Relaxed point defects in Ta3Si (P42/n)

Each is one defect in a periodic cell, named by the atoms that it adds and removes. Nearby atoms may have rearranged, and its site needn't be the most stable one. Unless it was free, the lattice is the bulk crystal's, which may come from another functional.

Te in place of one Si atom (Si15Ta48Te), relaxed in r2SCAN:
64
Lattice="0 0 10.3873 0 -10.1682 -5.1936 10.1682 0 5.1936" pbc="T T T"
Ta 2.858 -9.149 -2.716
Te 0.481 -7.883 -2.469
Ta 5.46 -9.53 -1.216
Si 2.248 -5.53 -0.156
Si 2.854 -9.71 -0.142
Ta 4.04 -7.433 0.127
Ta 1.081 -7.788 0.227
Ta 3.414 -3.557 1.15
Ta 1.67 -1.53 1.145
Ta 0.38 -4.442 1.238
Ta 9.503 -9.872 1.336
Ta 8.546 -6.705 1.413
Ta 5.719 -5.45 1.37
Ta 6.606 -8.505 1.459
Si 5.539 -2.853 2.439
Ta 2.725 -9.1 2.48
Ta 2.358 -6.143 2.478
Si 0.431 -7.933 2.749
Ta 7.801 -4.023 2.724
Si 4.632 -7.315 2.758
Ta 1.527 -3.405 3.744
Ta 3.574 -1.673 3.749
Ta 4.456 -4.713 3.824
Ta 0.66 -0.414 3.834
Ta 5.457 -9.532 3.97
Ta 9.794 -5.623 3.995
Ta 8.429 -8.687 4.09
Ta 6.758 -6.607 4.06
Si 2.856 -9.718 5.038
Si 2.24 -5.53 5.031
Ta 6.138 -2.732 5.065
Ta 9.108 -2.356 5.067
Ta 1.08 -7.816 5.21
Ta 4.029 -7.436 5.319
Si 7.917 -4.616 5.36
Si 7.303 -0.471 5.354
Ta 3.42 -3.557 6.331
Ta 1.671 -1.522 6.34
Ta 0.372 -4.447 6.425
Ta 4.717 -0.638 6.429
Ta 9.53 -9.805 6.561
Ta 6.612 -8.513 6.649
Ta 8.64 -6.742 6.645
Ta 5.732 -5.452 6.567
Ta 2.489 -6.055 7.644
Si 5.544 -2.847 7.629
Si 9.708 -2.247 7.634
Ta 7.812 -4.025 7.917
Ta 7.437 -1.065 7.921
Si 4.669 -7.316 7.954
Ta 1.539 -3.401 8.937
Ta 3.562 -1.666 8.925
Ta 4.47 -4.699 9.026
Ta 0.642 -0.376 9.011
Ta 8.49 -8.663 9.245
Ta 9.787 -5.713 9.164
Ta 6.77 -6.603 9.254
Ta 6.133 -2.73 10.262
Ta 9.121 -2.346 10.268
Si 7.921 -4.593 10.533
Si 7.305 -0.48 10.56
Ta 4.723 -0.651 11.604
Si 9.713 -2.242 12.832
Ta 7.435 -1.068 13.115
